Relaxed crystal structures

CsSc2Br6 (C2/m), relaxed in r2SCAN+rVV10:
{"group": "C2/m", "cell": {"a": 6.8, "b": 11.551, "c": 8.437, "beta": 93.12}, "sites": [["Cs", "2a", 0, 0, 0], ["Sc", "4h", 0, 0.3486, 0.5], ["Br", "4i", 0.3724, 0, 0.7086], ["Br", "8j", 0.164, 0.1761, 0.3235]]}

Cs3Mn2Br7 (I4/mmm), relaxed in r2SCAN+rVV10:
{"group": "I4/mmm", "cell": {"a": 5.363, "c": 28.174}, "sites": [["Cs", "2a", 0, 0, 0], ["Cs", "4e", 0, 0, 0.1818], ["Mn", "4e", 0, 0, 0.4031], ["Br", "2b", 0, 0, 0.5], ["Br", "4e", 0, 0, 0.3095], ["Br", "8g", 0, 0.5, 0.0935]]}

CsV2Br6 (P-31m), relaxed in r2SCAN+rVV10:
{"group": "P-31m", "cell": {"a": 6.642, "c": 8.15}, "sites": [["Cs", "1a", 0, 0, 0], ["V", "2d", "1/3", "2/3", 0.5], ["Br", "6k", 0.3653, 0, 0.3192]]}

Cs2MnBr5 (P4/mmm), relaxed in r2SCAN+rVV10:
{"group": "P4/mmm", "cell": {"a": 7.371, "c": 5.426}, "sites": [["Cs", "2e", 0, 0.5, 0.5], ["Mn", "1a", 0, 0, 0], ["Br", "1b", 0, 0, 0.5], ["Br", "4j", 0.2374, 0.2374, 0]]}
